Relaxed structures from a DFT study of these cases:
- tetrakis(ethylmethylamido)hafnium adsorbed on a full inhibitor layer of butanal (bound by butanal → C4H8O*; 0.9 per nm²) on amorphous Si3N4 with 4.3 NH2 and 4.3 NH per nm²
- the reaction N-H* + Hf(NEtMe)4 → N-Hf(NEtMe)3* + HNEtMe (Hf(NEtMe)4 = tetrakis(ethylmethylamido)hafnium) at a full inhibitor layer of butanal (bound by butanal → C4H8O*; 0.9 per nm²) on amorphous Si3N4 with 4.3 NH2 and 4.3 NH per nm²
- the reaction N-[C4H8O]* + Hf(NEtMe)4 → N-Hf(NEtMe)3* + [C4H8O]NEtMe* (Hf(NEtMe)4 = tetrakis(ethylmethylamido)hafnium) at a full inhibitor layer of butanal (bound by butanal → C4H8O*; 0.9 per nm²) on amorphous Si3N4 with 4.3 NH2 and 4.3 NH per nm²

They can include metastable forms and reference structures, such as a clean host or a free molecule. Learned potentials proposed many of the starting structures, and made any amorphous part.

A slab (C16H68HfN50OSi31), relaxed in r2SCAN+rVV10 with the first 39 atoms held:
167
Lattice="10.7284 0 0 0.5929 10.8538 0 0 0 27.5" pbc="T T F"
H 2.188 4.547 6
H 5.754 2.33 6.18
H 10.494 4.261 6.169
H 3.997 7.335 6.398
H 6.981 8.052 6.417
H 3.483 2.948 6.589
H 6.258 10.457 6.727
H 5.228 4.859 6.786
Si 1.007 4.577 6.898
H 1.956 8.568 7.009
H 10.335 1.802 7.178
N 3.734 6.919 7.282
Si 5.192 1.868 7.478
N 3.711 2.662 7.536
N 8.811 6.255 7.483
H 2.967 10.382 7.474
N 5.474 0.144 7.553
H 8.732 0.884 7.605
H 11.187 8.916 7.608
N 0.959 6.191 7.706
Si 7.428 7.49 7.714
N 8.138 0.096 7.828
Si 4.791 5.75 7.882
Si 2.231 7.385 7.867
N 10.335 8.554 8.019
N 1.193 3.546 8.275
Si 10.277 6.88 8.401
N 3.258 10.443 8.433
Si 10.619 2.415 8.501
N 6.178 6.616 8.522
Si 6.697 0.455 8.707
N 6.376 2.136 8.839
Si 2.889 3.427 8.774
Si 9.291 9.658 8.783
Si 8.696 4.95 8.914
N 7.897 8.588 8.904
N 9.094 3.269 8.985
N 3.942 4.813 9.137
N 2.371 7.853 9.543
Si 2.241 0.798 9.616
N 0.529 1.126 9.608
Si 3.468 9.264 9.633
Si 7.495 3.03 9.839
N 9.798 5.986 9.792
N 7.272 4.741 9.885
N 3.076 2.265 10
N 4.982 8.667 9.956
Si 6.633 8.935 10.013
Si 6.4 6.186 10.204
N 7.133 10.54 10.322
N 9.723 10.46 10.341
Si 3.887 5.108 10.812
N 3.363 10.553 10.816
Si 10.555 0.233 11.026
Si 1.96 7.102 11.121
N 6.922 7.608 11.108
N 4.987 6.279 11.216
N 2.274 5.372 11.277
N 7.784 2.469 11.464
Si 10.028 5.773 11.454
Si 8.439 10.317 11.481
Si 3.657 2.475 11.618
N 4.644 3.821 11.602
Si 4.774 7.956 11.569
N 10.512 4.137 11.799
N 0.387 7.08 11.828
N 3.091 8.029 12.056
N 0.876 9.701 12.082
N 4.767 1.287 12.179
Si 4.387 10.74 12.238
N 10.505 1.414 12.306
Si 9.435 2.809 12.288
N 8.867 8.825 12.255
Si 1.432 4.297 12.399
Si 6.473 1.746 12.535
H 4.998 4.148 12.49
N 8.677 6.027 12.47
Si 7.848 7.501 12.53
N 2.251 2.765 12.599
Si 10.496 8.501 12.607
N 5.258 9.31 12.569
N 7.422 0.375 12.875
Si 2.321 9.336 12.961
Si 1.309 1.45 13.25
H 8.555 5.333 13.202
N 2.403 0.065 13.302
H 5.767 9.157 13.433
H 7.909 10.644 13.692
N 8.991 3.304 13.89
N 6.199 2.702 13.988
N 1.405 5.018 13.969
N 7.004 7.636 14.033
H 5.219 2.951 14.065
H 6.762 3.545 14.068
H 0.739 5.768 14.112
H 6.371 6.887 14.288
O 10.398 8.315 14.264
H 9.802 3.666 14.382
H 2.272 7.5 14.365
N 2.013 8.481 14.426
H 8.522 2.664 14.525
H 1.35 4.351 14.73
H 4.076 5.321 14.696
H 5.393 0.152 14.783
H 7.642 7.784 14.809
N 0.851 1.871 14.854
C 0.779 8.649 15.123
H 10.691 1.515 15.175
H 3.669 3.69 15.253
H 0.666 9.712 15.392
H 4.452 10.372 15.362
H 9.046 0.638 15.597
H 1.557 1.684 15.556
C 4.045 4.665 15.584
H 7.325 0.403 15.703
C 5.416 10.78 15.688
H 5.489 6.638 16.06
H 0.912 6.753 16.087
N 5.329 4.557 16.247
H 3.268 5.094 16.242
H 5.953 9.978 16.223
C 8.195 0.699 16.3
H 7.818 5.668 16.394
C 0.726 7.796 16.377
N 4.638 1.134 16.474
Hf 6.015 2.652 16.736
H 9.996 2.735 16.719
N 7.981 2.063 16.757
C 5.699 5.846 16.799
H 10.444 7.831 16.794
H 2.649 0.62 16.895
H 9.094 9.52 16.945
H 2.744 8.232 16.957
C 7.153 5.921 17.227
C 3.547 0.982 17.427
C 9.131 2.666 17.395
C 1.751 8.228 17.418
C 8.972 10.507 17.396
H 7.403 6.924 17.579
H 8.892 3.681 17.714
H 5.053 6.097 17.661
H 1.549 9.265 17.713
H 3.292 1.963 17.844
H 7.343 5.223 18.046
H 8.094 10.481 18.048
H 9.852 10.703 18.012
H 4.617 9.861 18.201
H 9.461 2.116 18.288
H 1.98 6.296 18.371
H 4.116 4.118 18.534
C 3.839 0.017 18.573
C 1.749 7.329 18.646
N 5.858 2.963 18.759
H 4.721 0.35 19.124
H 0.772 7.329 19.136
H 7.356 1.637 19.323
C 4.755 3.717 19.325
H 3.587 10.819 19.265
H 2.491 7.652 19.378
C 6.668 2.342 19.796
H 5.086 4.57 19.932
H 4.128 3.083 19.973
H 8.142 3.919 20.021
H 6.024 1.748 20.467
C 7.474 3.323 20.646
H 6.83 4.007 21.201
H 8.083 2.782 21.374

A slab (C16H68HfN50OSi31), relaxed in r2SCAN+rVV10 with the first 39 atoms held:
167
Lattice="10.7284 0 0 0.5929 10.8538 0 0 0 27.5" pbc="T T F"
H 2.188 4.547 6
H 5.754 2.33 6.18
H 10.494 4.261 6.169
H 3.997 7.335 6.398
H 6.981 8.052 6.417
H 3.483 2.948 6.589
H 6.258 10.457 6.727
H 5.228 4.859 6.786
Si 1.007 4.577 6.898
H 1.956 8.568 7.009
H 10.335 1.802 7.178
N 3.734 6.919 7.282
Si 5.192 1.868 7.478
N 3.711 2.662 7.536
N 8.811 6.255 7.483
H 2.967 10.382 7.474
N 5.474 0.144 7.553
H 8.732 0.884 7.605
H 11.187 8.916 7.608
N 0.959 6.191 7.706
Si 7.428 7.49 7.714
N 8.138 0.096 7.828
Si 4.791 5.75 7.882
Si 2.231 7.385 7.867
N 10.335 8.554 8.019
N 1.193 3.546 8.275
Si 10.277 6.88 8.401
N 3.258 10.443 8.433
Si 10.619 2.415 8.501
N 6.178 6.616 8.522
Si 6.697 0.455 8.707
N 6.376 2.136 8.839
Si 2.889 3.427 8.774
Si 9.291 9.658 8.783
Si 8.696 4.95 8.914
N 7.897 8.588 8.904
N 9.094 3.269 8.985
N 3.942 4.813 9.137
N 2.371 7.853 9.543
Si 2.239 0.797 9.615
N 0.526 1.117 9.593
Si 3.468 9.265 9.632
Si 7.501 3.028 9.832
N 9.795 5.989 9.791
N 7.273 4.74 9.886
N 3.066 2.262 10.002
N 4.98 8.667 9.96
Si 6.632 8.936 10.011
Si 6.396 6.182 10.203
N 7.129 10.542 10.32
N 9.722 10.457 10.341
Si 3.892 5.096 10.822
N 3.36 10.552 10.82
Si 10.559 0.228 11.013
Si 1.965 7.097 11.123
N 6.913 7.608 11.109
N 4.986 6.275 11.215
N 2.28 5.366 11.3
N 7.815 2.458 11.444
Si 10.03 5.779 11.448
Si 8.432 10.33 11.482
Si 3.653 2.468 11.624
N 4.63 3.807 11.591
Si 4.778 7.95 11.571
N 10.512 4.148 11.793
N 0.386 7.085 11.819
N 3.092 8.018 12.071
N 0.881 9.701 12.081
N 4.766 1.286 12.2
N 8.859 8.83 12.242
Si 4.393 10.736 12.239
N 10.521 1.413 12.279
Si 9.455 2.795 12.261
Si 1.421 4.27 12.395
Si 6.478 1.778 12.522
H 5.109 4.016 12.463
N 8.682 6.036 12.471
Si 7.845 7.506 12.524
N 2.235 2.746 12.604
Si 10.488 8.508 12.586
N 5.259 9.304 12.573
N 7.41 0.387 12.875
Si 2.321 9.327 12.969
H 8.536 5.341 13.194
N 2.419 0.044 13.316
Si 1.305 1.412 13.263
H 5.803 9.172 13.419
H 7.884 10.667 13.698
N 6.255 2.924 13.768
N 9.083 3.255 13.901
N 1.234 4.865 14.019
N 7.018 7.639 14.044
H 7.078 3.429 14.072
H 0.779 5.765 14.125
O 10.381 8.311 14.24
H 9.864 3.767 14.305
H 6.367 6.901 14.29
H 2.219 7.515 14.403
H 8.797 2.514 14.531
H 5.613 2.762 14.535
N 1.988 8.502 14.455
H 2.034 4.802 14.635
H 7.69 7.737 14.799
N 0.839 1.534 14.911
C 0.729 8.716 15.101
H 0.376 2.367 15.241
H 3.408 3.111 15.209
H 5.267 0.653 15.347
H 5.125 4.93 15.291
H 0.621 9.795 15.283
H 9.078 0.643 15.509
H 1.582 1.28 15.546
H 5.99 9.763 15.632
H 4.412 10.57 15.703
H 8.212 10.645 16.05
C 5.474 10.678 15.964
H 7.443 4.48 16.113
H 0.718 6.886 16.203
C 3.591 3.041 16.295
C 8.473 0.383 16.389
C 5.298 4.708 16.361
C 0.604 7.959 16.41
H 3.319 2.027 16.602
H 9.481 3.001 16.632
N 4.97 3.327 16.648
H 6.934 6.108 16.583
C 6.732 5.044 16.724
H 2.889 3.732 16.792
H 10.314 8.097 16.79
H 4.613 5.375 16.916
H 2.628 8.278 17.023
H 9.682 10.574 17.011
N 8.008 1.555 17.119
N 5.095 0.081 17.38
C 1.626 8.408 17.442
C 9.074 2.467 17.509
H 0.063 1.135 17.598
Hf 6.049 1.851 17.635
H 1.508 9.485 17.615
H 6.925 4.815 17.777
H 5.573 8.902 17.838
H 8.641 3.244 18.15
H 4.075 9.787 18.069
C 5.166 9.862 18.199
C 10.238 1.813 18.25
H 0.204 2.578 18.603
H 1.65 6.583 18.612
C 1.508 7.657 18.761
H 9.886 1.243 19.114
H 0.523 7.8 19.212
H 3.989 2.911 19.381
H 5.21 5.061 19.477
H 2.257 7.995 19.48
N 5.999 2.386 19.588
C 5.494 10.025 19.67
H 6.574 10.074 19.825
H 4.466 0.088 20.071
C 4.803 3.035 20.108
H 7.849 1.599 20.165
H 5.104 9.179 20.24
C 4.97 4.524 20.397
C 7.007 2.143 20.597
H 4.049 4.944 20.808
H 4.476 2.516 21.023
H 7.405 3.068 21.036
H 5.77 4.705 21.117
H 6.606 1.535 21.422

A slab (C16H68HfN50OSi31), relaxed in r2SCAN+rVV10 with the first 39 atoms held:
167
Lattice="10.7284 0 0 0.5929 10.8538 0 0 0 27.5" pbc="T T F"
H 2.188 4.547 6
H 5.754 2.33 6.18
H 10.494 4.261 6.169
H 3.997 7.335 6.398
H 6.981 8.052 6.417
H 3.483 2.948 6.589
H 6.258 10.457 6.727
H 5.228 4.859 6.786
Si 1.007 4.577 6.898
H 1.956 8.568 7.009
H 10.335 1.802 7.178
N 3.734 6.919 7.282
Si 5.192 1.868 7.478
N 3.711 2.662 7.536
N 8.811 6.255 7.483
H 2.967 10.382 7.474
N 5.474 0.144 7.553
H 8.732 0.884 7.605
H 11.187 8.916 7.608
N 0.959 6.191 7.706
Si 7.428 7.49 7.714
N 8.138 0.096 7.828
Si 4.791 5.75 7.882
Si 2.231 7.385 7.867
N 10.335 8.554 8.019
N 1.193 3.546 8.275
Si 10.277 6.88 8.401
N 3.258 10.443 8.433
Si 10.619 2.415 8.501
N 6.178 6.616 8.522
Si 6.697 0.455 8.707
N 6.376 2.136 8.839
Si 2.889 3.427 8.774
Si 9.291 9.658 8.783
Si 8.696 4.95 8.914
N 7.897 8.588 8.904
N 9.094 3.269 8.985
N 3.942 4.813 9.137
N 2.371 7.853 9.543
Si 2.239 0.797 9.615
N 0.526 1.118 9.594
Si 3.468 9.264 9.631
Si 7.501 3.029 9.832
N 9.795 5.99 9.792
N 7.273 4.74 9.886
N 3.064 2.262 10.002
N 4.98 8.667 9.958
Si 6.632 8.936 10.01
Si 6.397 6.181 10.203
N 7.13 10.541 10.32
N 9.722 10.457 10.341
Si 3.891 5.097 10.821
N 3.359 10.551 10.818
Si 10.558 0.228 11.013
Si 1.964 7.096 11.123
N 6.913 7.609 11.11
N 4.986 6.275 11.214
N 2.279 5.366 11.299
N 7.815 2.46 11.443
Si 10.028 5.78 11.45
Si 8.433 10.328 11.481
Si 3.652 2.469 11.624
N 4.628 3.808 11.59
Si 4.778 7.949 11.569
N 10.51 4.148 11.795
N 11.114 7.084 11.824
N 3.093 8.017 12.069
N 0.881 9.701 12.082
N 4.766 1.286 12.196
N 8.861 8.83 12.246
Si 4.394 10.736 12.236
N 10.521 1.413 12.279
Si 9.454 2.795 12.263
Si 1.421 4.27 12.394
Si 6.477 1.777 12.517
H 5.108 4.019 12.462
N 8.677 6.035 12.473
Si 7.845 7.508 12.527
N 2.235 2.746 12.607
Si 10.49 8.509 12.591
N 5.26 9.305 12.57
N 7.409 0.388 12.871
Si 2.323 9.328 12.966
H 8.533 5.339 13.196
N 2.421 0.044 13.313
Si 1.305 1.409 13.264
H 5.804 9.171 13.416
H 7.882 10.669 13.695
N 6.249 2.92 13.767
N 9.083 3.254 13.905
N 1.234 4.873 14.015
H 7.071 3.419 14.085
H 0.781 5.775 14.113
N 7.023 7.653 14.051
O 10.384 8.317 14.247
H 9.861 3.771 14.309
H 6.391 6.906 14.317
H 2.236 7.507 14.383
N 1.996 8.491 14.448
H 8.795 2.515 14.537
H 5.601 2.747 14.524
H 2.033 4.814 14.633
H 7.697 7.785 14.798
N 0.834 1.518 14.91
C 0.744 8.685 15.113
H 0.322 2.32 15.242
H 5.016 0.668 15.299
H 3.422 3.21 15.256
H 5.256 4.931 15.281
H 0.637 9.756 15.338
H 8.993 0.614 15.457
H 1.573 1.284 15.558
H 5.799 9.79 15.583
H 4.208 10.554 15.751
C 5.282 10.692 15.944
H 8.033 10.719 15.882
H 7.541 4.322 16.137
H 0.74 6.807 16.131
C 8.327 0.355 16.294
C 3.602 3.177 16.344
C 5.42 4.727 16.356
C 0.633 7.87 16.389
H 7.16 6.009 16.506
H 3.26 2.2 16.7
H 9.53 2.853 16.727
N 5 3.38 16.682
C 6.876 4.975 16.708
H 2.957 3.941 16.812
H 10.349 7.992 16.79
H 4.783 5.449 16.898
H 9.446 10.45 16.893
H 2.666 8.196 16.981
N 7.932 1.513 17.082
H 5.428 8.194 17.134
N 4.968 0.132 17.34
C 1.67 8.26 17.432
H 10.644 0.822 17.624
C 9.052 2.305 17.561
Hf 5.986 1.849 17.653
H 1.526 9.313 17.704
H 7.051 4.793 17.774
C 5.608 8.614 18.126
H 3.914 9.943 18.107
H 8.662 3.079 18.234
C 10.136 1.518 18.295
H 6.689 8.648 18.291
C 5.003 10.012 18.259
H 1.798 6.341 18.435
H 0.159 2.202 18.698
C 1.61 7.391 18.681
H 5.166 7.932 18.857
H 9.71 0.947 19.125
H 5.141 4.827 19.187
H 0.627 7.447 19.157
H 3.737 3.771 19.345
H 5.156 10.378 19.28
H 2.356 7.697 19.418
H 7.151 0.455 19.654
N 5.98 2.213 19.652
C 4.561 4.232 19.895
C 6.749 1.199 20.356
C 5.421 3.18 20.571
H 4.138 4.908 20.641
H 7.607 1.63 20.895
H 6.132 0.656 21.088
H 6.233 3.676 21.132
H 4.816 2.654 21.328

A slab (C4H36N46OSi31), relaxed in r2SCAN+rVV10 with the first 39 atoms held:
118
Lattice="10.7284 0 0 0.5929 10.8538 0 0 0 27.5" pbc="T T F"
H 2.188 4.547 6
H 5.754 2.33 6.18
H 10.494 4.261 6.169
H 3.997 7.335 6.398
H 6.981 8.052 6.417
H 3.483 2.948 6.589
H 6.258 10.457 6.727
H 5.228 4.859 6.786
Si 1.007 4.577 6.898
H 1.956 8.568 7.009
H 10.335 1.802 7.178
N 3.734 6.919 7.282
Si 5.192 1.868 7.478
N 3.711 2.662 7.536
N 8.811 6.255 7.483
H 2.967 10.382 7.474
N 5.474 0.144 7.553
H 8.732 0.884 7.605
H 11.187 8.916 7.608
N 0.959 6.191 7.706
Si 7.428 7.49 7.714
N 8.138 0.096 7.828
Si 4.791 5.75 7.882
Si 2.231 7.385 7.867
N 10.335 8.554 8.019
N 1.193 3.546 8.275
Si 10.277 6.88 8.401
N 3.258 10.443 8.433
Si 10.619 2.415 8.501
N 6.178 6.616 8.522
Si 6.697 0.455 8.707
N 6.376 2.136 8.839
Si 2.889 3.427 8.774
Si 9.291 9.658 8.783
Si 8.696 4.95 8.914
N 7.897 8.588 8.904
N 9.094 3.269 8.985
N 3.942 4.813 9.137
N 2.371 7.853 9.543
Si 2.239 0.798 9.614
N 0.527 1.118 9.594
Si 3.467 9.266 9.632
Si 7.501 3.028 9.834
N 9.796 5.988 9.791
N 7.273 4.74 9.886
N 3.07 2.261 9.998
N 4.979 8.669 9.961
Si 6.632 8.936 10.012
Si 6.396 6.182 10.203
N 7.131 10.541 10.32
N 9.725 10.458 10.341
Si 3.893 5.097 10.821
N 3.357 10.552 10.82
Si 10.563 0.227 11.016
Si 1.964 7.096 11.123
N 6.914 7.607 11.108
N 4.985 6.277 11.215
N 2.28 5.365 11.297
N 7.812 2.46 11.449
Si 10.027 5.778 11.45
Si 8.435 10.328 11.481
Si 3.657 2.469 11.618
N 4.637 3.807 11.587
Si 4.775 7.951 11.571
N 10.507 4.148 11.802
N 11.113 7.081 11.818
N 3.089 8.016 12.075
N 0.881 9.697 12.079
N 4.768 1.285 12.191
N 8.859 8.827 12.238
Si 4.391 10.738 12.24
N 10.529 1.411 12.283
Si 9.456 2.789 12.269
Si 1.422 4.269 12.391
Si 6.479 1.771 12.525
H 5.109 4.024 12.461
N 8.678 6.036 12.473
Si 7.841 7.507 12.526
N 2.241 2.749 12.597
Si 10.487 8.504 12.584
N 5.259 9.306 12.571
N 7.417 0.385 12.877
Si 2.321 9.329 12.971
H 8.517 5.34 13.19
N 2.418 0.046 13.318
Si 1.315 1.421 13.27
H 5.78 9.169 13.43
H 7.876 10.657 13.692
N 6.226 2.884 13.804
N 9.077 3.21 13.919
N 1.249 4.86 14.019
N 7.009 7.641 14.041
H 0.788 5.756 14.135
H 7.041 3.336 14.201
O 10.384 8.299 14.237
H 9.837 3.76 14.312
H 6.348 6.914 14.285
H 2.2 7.533 14.428
H 8.914 2.411 14.521
H 5.502 2.679 14.475
N 1.983 8.523 14.465
H 2.069 4.812 14.608
H 7.667 7.749 14.805
N 0.867 1.59 14.923
C 0.717 8.757 15.09
H 0.514 2.483 15.236
H 0.598 9.843 15.219
H 1.594 1.273 15.55
H 0.747 6.991 16.29
C 0.584 8.067 16.434
H 10.279 8.184 16.776
H 2.573 8.499 17.11
C 1.549 8.613 17.477
H 1.383 9.691 17.584
H 1.565 6.857 18.751
C 1.389 7.932 18.829
H 11.107 8.071 19.221
H 2.09 8.331 19.566

A slab (C4H36N46OSi31), relaxed in r2SCAN+rVV10 with the first 39 atoms held:
118
Lattice="10.7284 0 0 0.5929 10.8538 0 0 0 27.5" pbc="T T F"
H 2.188 4.547 6
H 5.754 2.33 6.18
H 10.494 4.261 6.169
H 3.997 7.335 6.398
H 6.981 8.052 6.417
H 3.483 2.948 6.589
H 6.258 10.457 6.727
H 5.228 4.859 6.786
Si 1.007 4.577 6.898
H 1.956 8.568 7.009
H 10.335 1.802 7.178
N 3.734 6.919 7.282
Si 5.192 1.868 7.478
N 3.711 2.662 7.536
N 8.811 6.255 7.483
H 2.967 10.382 7.474
N 5.474 0.144 7.553
H 8.732 0.884 7.605
H 11.187 8.916 7.608
N 0.959 6.191 7.706
Si 7.428 7.49 7.714
N 8.138 0.096 7.828
Si 4.791 5.75 7.882
Si 2.231 7.385 7.867
N 10.335 8.554 8.019
N 1.193 3.546 8.275
Si 10.277 6.88 8.401
N 3.258 10.443 8.433
Si 10.619 2.415 8.501
N 6.178 6.616 8.522
Si 6.697 0.455 8.707
N 6.376 2.136 8.839
Si 2.889 3.427 8.774
Si 9.291 9.658 8.783
Si 8.696 4.95 8.914
N 7.897 8.588 8.904
N 9.094 3.269 8.985
N 3.942 4.813 9.137
N 2.371 7.853 9.543
Si 2.24 0.798 9.615
N 0.528 1.118 9.593
Si 3.468 9.265 9.633
Si 7.501 3.028 9.835
N 9.796 5.987 9.79
N 7.274 4.74 9.887
N 3.067 2.263 10.001
N 4.98 8.669 9.96
Si 6.632 8.937 10.012
Si 6.395 6.182 10.203
N 7.132 10.542 10.319
N 9.726 10.46 10.341
Si 3.893 5.096 10.821
N 3.358 10.552 10.82
Si 10.566 0.226 11.016
Si 1.967 7.097 11.125
N 6.908 7.609 11.111
N 4.984 6.276 11.214
N 2.282 5.366 11.3
N 7.814 2.46 11.449
Si 10.029 5.777 11.449
Si 8.437 10.331 11.48
Si 3.657 2.47 11.621
N 4.639 3.807 11.587
Si 4.781 7.951 11.571
N 10.511 4.148 11.803
N 0.387 7.081 11.813
N 3.093 8.018 12.077
N 0.882 9.697 12.082
N 4.77 1.286 12.192
N 8.859 8.828 12.235
Si 4.394 10.738 12.239
N 10.533 1.411 12.283
Si 9.461 2.789 12.269
Si 1.425 4.272 12.398
Si 6.481 1.774 12.526
H 5.103 4.027 12.463
N 8.683 6.038 12.473
Si 7.842 7.507 12.527
N 2.244 2.753 12.605
Si 10.488 8.501 12.58
N 5.263 9.308 12.571
N 7.421 0.388 12.878
Si 2.324 9.33 12.973
H 8.522 5.342 13.19
N 2.423 0.049 13.316
Si 1.318 1.42 13.273
H 5.778 9.169 13.434
H 7.869 10.654 13.688
N 6.226 2.886 13.805
N 9.079 3.215 13.917
N 1.243 4.869 14.023
N 7.012 7.637 14.043
H 0.783 5.767 14.132
H 7.035 3.345 14.204
O 10.389 8.285 14.232
H 9.837 3.764 14.314
H 6.348 6.91 14.282
H 8.894 2.423 14.523
H 5.497 2.684 14.472
H 2.19 7.551 14.46
N 1.981 8.543 14.475
H 2.054 4.818 14.625
H 7.672 7.736 14.807
N 0.863 1.572 14.924
C 0.704 8.797 15.077
H 0.577 9.887 15.148
H 0.455 2.438 15.24
H 1.595 1.284 15.559
H 0.772 7.106 16.381
C 0.56 8.182 16.454
H 10.242 8.277 16.762
H 2.508 8.753 17.146
C 1.471 8.84 17.481
H 1.248 9.913 17.508
H 1.563 7.183 18.88
C 1.313 8.247 18.874
H 11.011 8.344 19.228
H 1.961 8.746 19.597

A slab (C4H36N46OSi31), relaxed in r2SCAN+rVV10 with the first 39 atoms held:
118
Lattice="10.7284 0 0 0.5929 10.8538 0 0 0 27.5" pbc="T T F"
H 2.188 4.547 6
H 5.754 2.33 6.18
H 10.494 4.261 6.169
H 3.997 7.335 6.398
H 6.981 8.052 6.417
H 3.483 2.948 6.589
H 6.258 10.457 6.727
H 5.228 4.859 6.786
Si 1.007 4.577 6.898
H 1.956 8.568 7.009
H 10.335 1.802 7.178
N 3.734 6.919 7.282
Si 5.192 1.868 7.478
N 3.711 2.662 7.536
N 8.811 6.255 7.483
H 2.967 10.382 7.474
N 5.474 0.144 7.553
H 8.732 0.884 7.605
H 11.187 8.916 7.608
N 0.959 6.191 7.706
Si 7.428 7.49 7.714
N 8.138 0.096 7.828
Si 4.791 5.75 7.882
Si 2.231 7.385 7.867
N 10.335 8.554 8.019
N 1.193 3.546 8.275
Si 10.277 6.88 8.401
N 3.258 10.443 8.433
Si 10.619 2.415 8.501
N 6.178 6.616 8.522
Si 6.697 0.455 8.707
N 6.376 2.136 8.839
Si 2.889 3.427 8.774
Si 9.291 9.658 8.783
Si 8.696 4.95 8.914
N 7.897 8.588 8.904
N 9.094 3.269 8.985
N 3.942 4.813 9.137
N 2.371 7.853 9.543
Si 2.234 0.8 9.609
N 0.524 1.124 9.595
Si 3.459 9.267 9.639
Si 7.497 3.031 9.841
N 9.795 5.991 9.792
N 7.276 4.748 9.896
N 3.067 2.262 9.999
N 4.974 8.679 9.951
Si 6.62 8.945 9.987
Si 6.381 6.187 10.205
N 7.134 10.542 10.318
N 9.734 10.457 10.33
Si 3.894 5.086 10.821
N 3.327 10.556 10.822
Si 10.569 0.221 11.015
Si 1.995 7.103 11.136
N 6.844 7.646 11.142
N 4.969 6.275 11.194
N 2.29 5.365 11.31
N 7.802 2.455 11.455
Si 10.041 5.781 11.452
Si 8.448 10.292 11.46
Si 3.654 2.462 11.619
N 4.643 3.797 11.592
Si 4.831 7.955 11.583
N 10.51 4.144 11.794
N 0.411 7.072 11.822
N 3.124 8.044 12.084
N 0.874 9.689 12.082
N 4.754 1.263 12.183
N 8.865 8.779 12.177
Si 4.349 10.732 12.248
N 10.515 1.404 12.287
Si 9.455 2.791 12.265
Si 1.423 4.269 12.397
Si 6.466 1.743 12.522
H 5.091 4.033 12.472
N 8.707 6.048 12.491
Si 7.821 7.486 12.544
N 2.236 2.744 12.6
Si 10.485 8.485 12.572
N 5.234 9.311 12.652
N 7.342 0.302 12.845
H 6.192 9.586 12.843
Si 2.304 9.319 12.989
H 8.423 5.28 13.088
N 2.392 0.042 13.327
Si 1.302 1.421 13.277
N 6.233 2.805 13.833
H 8.11 10.758 13.754
N 9.068 3.234 13.905
N 1.236 4.858 14.024
N 6.926 7.409 13.995
H 0.765 5.75 14.13
H 7.001 3.347 14.202
H 6.166 8.033 14.215
O 10.358 8.3 14.222
H 9.817 3.796 14.299
H 8.876 2.462 14.532
H 5.469 2.656 14.471
H 2.173 7.542 14.484
N 1.951 8.531 14.482
H 2.055 4.828 14.617
H 7.445 7.145 14.82
N 0.847 1.596 14.926
C 0.672 8.794 15.076
H 0.491 2.49 15.23
H 0.557 9.885 15.151
H 1.569 1.282 15.561
H 0.712 7.101 16.379
C 0.51 8.179 16.45
H 10.19 8.284 16.747
H 2.459 8.713 17.175
C 1.417 8.827 17.488
H 1.219 9.905 17.499
H 1.434 7.183 18.905
C 1.217 8.254 18.884
H 10.913 8.386 19.218
H 1.867 8.74 19.613
